Relaxed structures from a DFT study of these cases:
- bis(ethylbenzene)molybdenum adsorbed on a full inhibitor layer of acetylacetone (enol) (bound by Hacac → C5H7O2* + ½ H2; 2.7 per nm²) on bare W(110)
- the reaction Mo(PhEt)2 → C16H19Mo* + H* (by C-H scission; Mo(PhEt)2 = bis(ethylbenzene)molybdenum) at a full inhibitor layer of acetylacetone (enol) (bound by Hacac → C5H7O2* + ½ H2; 2.7 per nm²) on bare W(110)
- the reaction [C5H7O2]* + Mo(PhEt)2 → [C5H7O2]Mo(PhEt)* + PhEt (Mo(PhEt)2 = bis(ethylbenzene)molybdenum) at a full inhibitor layer of acetylacetone (enol) (bound by Hacac → C5H7O2* + ½ H2; 2.7 per nm²) on bare W(110)
- bis(ethylbenzene)molybdenum adsorbed on a full inhibitor layer of acetylacetone (enol) (bound by Hacac → C5H7O2* + ½ H2; 2.7 per nm²), less one molecule per cell, on bare W(110)
- the reaction Mo(PhEt)2 → C16H19Mo* + H* (by C-H scission; Mo(PhEt)2 = bis(ethylbenzene)molybdenum) at a full inhibitor layer of acetylacetone (enol) (bound by Hacac → C5H7O2* + ½ H2; 2.7 per nm²), less one molecule per cell, on bare W(110)

They can include metastable forms and reference structures, such as a clean host or a free molecule. Learned potentials proposed many of the starting structures, and made any amorphous part.

A slab (C15H21O6W84), relaxed in r2SCAN+rVV10 with the first 42 atoms held:
126
Lattice="12.9382 0 0 -5.9863 11.47 0 0 0 25" pbc="T T F"
W 3.862 0.273 6
W 11.586 0.819 6
W 6.373 1.365 6
W 1.159 1.912 6
W 8.883 2.458 6
W 3.669 3.004 6
W -1.545 3.55 6
W 6.179 4.096 6
W 0.965 4.643 6
W 8.69 5.189 6
W 3.476 5.735 6
W -1.738 6.281 6
W 5.986 6.827 6
W 0.772 7.374 6
W 8.497 7.92 6
W 3.283 8.466 6
W -1.931 9.012 6
W 5.793 9.558 6
W 0.579 10.104 6
W -4.635 10.651 6
W 3.09 11.197 6
W 0 0 8.235
W 7.724 0.546 8.235
W 2.51 1.092 8.235
W 10.235 1.639 8.235
W 5.021 2.185 8.235
W -0.193 2.731 8.235
W 7.531 3.277 8.235
W 2.317 3.823 8.235
W 10.042 4.37 8.235
W 4.828 4.916 8.235
W -0.386 5.462 8.235
W 7.338 6.008 8.235
W 2.124 6.554 8.235
W -3.09 7.101 8.235
W 4.635 7.647 8.235
W -0.579 8.193 8.235
W 7.145 8.739 8.235
W 1.931 9.285 8.235
W -3.283 9.832 8.235
W 4.441 10.378 8.235
W -0.772 10.924 8.235
W 11.59 0.829 10.45
W 3.648 2.996 10.444
W 8.669 5.197 10.444
W 3.842 0.273 10.463
W 6.373 1.351 10.505
W 1.144 1.878 10.496
W 8.862 2.468 10.46
W -1.537 3.536 10.516
W 6.161 4.079 10.483
W 0.959 4.63 10.476
W 3.474 5.728 10.461
W -1.749 6.256 10.481
W 5.987 6.827 10.47
W 0.776 7.368 10.469
W 8.504 7.925 10.51
W 3.279 8.452 10.452
W -1.919 8.988 10.453
W 5.783 9.568 10.451
W 0.602 10.11 10.485
W -4.643 10.625 10.525
W 3.096 11.195 10.458
W 4.428 10.31 12.546
W 2.549 1.097 12.629
W 7.545 3.292 12.636
W 2.363 3.803 12.601
W 4.828 4.931 12.624
W 7.297 5.972 12.62
W 2.113 6.528 12.621
W 4.596 7.626 12.623
W -0.568 8.13 12.589
W -0.809 10.857 12.64
W 7.834 0.548 12.723
W 10.197 1.598 12.662
W 4.975 2.138 12.745
W -0.115 2.787 12.736
W 9.961 4.379 12.683
W -0.325 5.47 12.671
W -3.128 7.092 12.69
W 7.015 8.72 12.721
W 1.92 9.248 12.703
W -3.161 9.8 12.707
W 6.907 11.402 12.824
O 11.99 1.498 14.143
O 7.288 1.957 14.227
O -3.515 11.209 14.245
O -0.643 4.184 14.291
O -3.564 8.481 14.302
O 1.371 10.671 14.26
C 5.374 0.562 14.741
C 10.694 1.635 14.734
C 5.925 1.925 14.703
C 10.209 3.001 14.738
C -2.015 4.275 14.686
C 7.999 8.546 14.676
C 0.007 10.718 14.683
C -4.855 11.212 14.716
C 7.434 9.899 14.79
H 4.418 0.513 15.257
H 9.253 3.069 15.25
H 7.886 6.537 15.426
H 0.013 8.699 15.404
H 6.55 9.906 15.421
H 4.638 11.12 15.521
H -1.807 6.206 15.598
H 1.289 1.665 15.667
H 6.093 3.804 15.707
C -0.324 9.691 15.726
C 10.353 0.668 15.819
C 7.654 7.557 15.756
C 1.036 0.633 15.925
C 5.755 2.787 15.921
C -2.174 5.209 15.854
H -1.402 9.65 15.886
H 9.273 0.683 15.975
H 6.589 7.599 15.986
H 9.713 5.289 16.13
H 4.7 2.835 16.196
H 0.039 0.619 16.356
H 1.744 0.277 16.683
H -1.611 4.837 16.719
H 8.23 7.764 16.667
H 0.172 9.927 16.676
H 10.846 0.911 16.769
H 6.322 2.388 16.772
